Relaxed structures: NiPtBi2

Films of NiPtBi2 with (11-20) faces were cut to different thicknesses. Each has the bulk's composition, and bare surfaces. The in-plane lattice was held at the bulk's, and all atoms relaxed.

The (11-20) surface of NiPtBi2 (P-3m1), 4.3 Å film, relaxed in r2SCAN:
8
Lattice="5.3325 0 0 0 7.4117 0 0 0 15.1307" pbc="T T F"
Bi 4.119 1.853 6.249
Bi 1.214 5.559 6.249
Ni 0 0 7.565
Pt 2.666 0 7.565
Ni 0 3.706 7.565
Pt 2.666 3.706 7.565
Bi 1.214 1.853 8.881
Bi 4.119 5.559 8.881

The (11-20) surface of NiPtBi2 (P-3m1), 4.3 Å film, relaxed in PBEsol:
8
Lattice="5.2785 0 0 0 7.381 0 0 0 15.1307" pbc="T T F"
Bi 4.081 1.845 6.241
Bi 1.197 5.536 6.241
Ni 0 0 7.566
Pt 2.639 0 7.566
Ni 0 3.69 7.565
Pt 2.639 3.69 7.565
Bi 1.197 1.845 8.89
Bi 4.081 5.536 8.89

The (11-20) surface of NiPtBi2 (P-3m1), 4.3 Å film, relaxed in r2SCAN+rVV10:
8
Lattice="5.3096 0 0 0 7.376 0 0 0 15.1307" pbc="T T F"
Bi 4.103 1.844 6.235
Bi 1.207 5.532 6.235
Ni 0 0 7.565
Pt 2.655 0 7.565
Ni 0 3.688 7.565
Pt 2.655 3.688 7.565
Bi 1.207 1.844 8.895
Bi 4.103 5.532 8.895

The (11-20) surface of NiPtBi2 (P-3m1), 6.4 Å film, relaxed in r2SCAN:
12
Lattice="5.3325 0 0 0 7.4117 0 0 0 17.2614" pbc="T T F"
Bi 4.06 1.307 6.469
Bi 1.272 6.105 6.469
Ni 0 3.706 6.755
Pt 2.666 3.706 6.766
Ni 0 0 8.631
Pt 2.666 0 8.631
Bi 1.211 2.359 8.631
Bi 4.122 5.053 8.631
Ni 0 3.706 10.507
Pt 2.666 3.706 10.495
Bi 4.06 1.307 10.793
Bi 1.272 6.105 10.793

The (11-20) surface of NiPtBi2 (P-3m1), 6.4 Å film, relaxed in PBEsol:
12
Lattice="5.2785 0 0 0 7.381 0 0 0 17.2614" pbc="T T F"
Bi 4.017 1.287 6.48
Bi 1.261 6.094 6.48
Ni 0 3.69 6.738
Pt 2.639 3.69 6.754
Ni 0 0 8.631
Pt 2.639 0 8.631
Bi 1.199 2.359 8.631
Bi 4.08 5.022 8.631
Ni 0 3.69 10.524
Pt 2.639 3.69 10.508
Bi 4.017 1.287 10.782
Bi 1.261 6.094 10.782

The (11-20) surface of NiPtBi2 (P-3m1), 6.4 Å film, relaxed in r2SCAN+rVV10:
12
Lattice="5.3096 0 0 0 7.376 0 0 0 17.2614" pbc="T T F"
Bi 4.042 1.291 6.468
Bi 1.267 6.085 6.468
Ni 0 3.688 6.75
Pt 2.655 3.688 6.768
Ni 0 0 8.631
Pt 2.655 0 8.631
Bi 1.202 2.351 8.631
Bi 4.108 5.025 8.631
Ni 0 3.688 10.511
Pt 2.655 3.688 10.493
Bi 4.042 1.291 10.793
Bi 1.267 6.085 10.793

The (11-20) surface of NiPtBi2 (P-3m1), 8.5 Å film, relaxed in r2SCAN:
16
Lattice="5.3325 0 0 0 7.4117 0 0 0 19.3921" pbc="T T F"
Bi 4.107 1.355 6.466
Bi 1.225 6.056 6.466
Ni 0 3.706 6.807
Pt 2.666 3.706 6.782
Pt 2.666 0 8.507
Ni 0 0 8.56
Bi 1.256 2.418 8.689
Bi 4.077 4.994 8.689
Bi 4.077 1.288 10.704
Bi 1.256 6.124 10.704
Ni 0 3.706 10.832
Pt 2.666 3.706 10.885
Ni 0 0 12.586
Pt 2.666 0 12.61
Bi 1.225 2.351 12.926
Bi 4.107 5.061 12.926

The (11-20) surface of NiPtBi2 (P-3m1), 8.5 Å film, relaxed in PBEsol:
16
Lattice="5.2785 0 0 0 7.381 0 0 0 19.3921" pbc="T T F"
Bi 4.069 1.339 6.483
Bi 1.21 6.042 6.483
Ni 0 3.69 6.796
Pt 2.639 3.69 6.77
Pt 2.639 0 8.514
Ni 0 0 8.571
Bi 1.244 2.417 8.695
Bi 4.035 4.964 8.695
Bi 4.035 1.273 10.697
Bi 1.244 6.108 10.697
Ni 0 3.69 10.821
Pt 2.639 3.69 10.878
Ni 0 0 12.596
Pt 2.639 0 12.623
Bi 1.21 2.352 12.909
Bi 4.069 5.029 12.909

The (11-20) surface of NiPtBi2 (P-3m1), 8.5 Å film, relaxed in r2SCAN+rVV10:
16
Lattice="5.3096 0 0 0 7.376 0 0 0 19.3921" pbc="T T F"
Bi 4.091 1.338 6.47
Bi 1.218 6.038 6.47
Ni 0 3.688 6.805
Pt 2.655 3.688 6.786
Pt 2.655 0 8.518
Ni 0 0 8.572
Bi 1.248 2.41 8.693
Bi 4.062 4.966 8.693
Bi 4.062 1.278 10.699
Bi 1.248 6.098 10.699
Ni 0 3.688 10.82
Pt 2.655 3.688 10.874
Ni 0 0 12.587
Pt 2.655 0 12.607
Bi 1.218 2.35 12.922
Bi 4.091 5.026 12.922
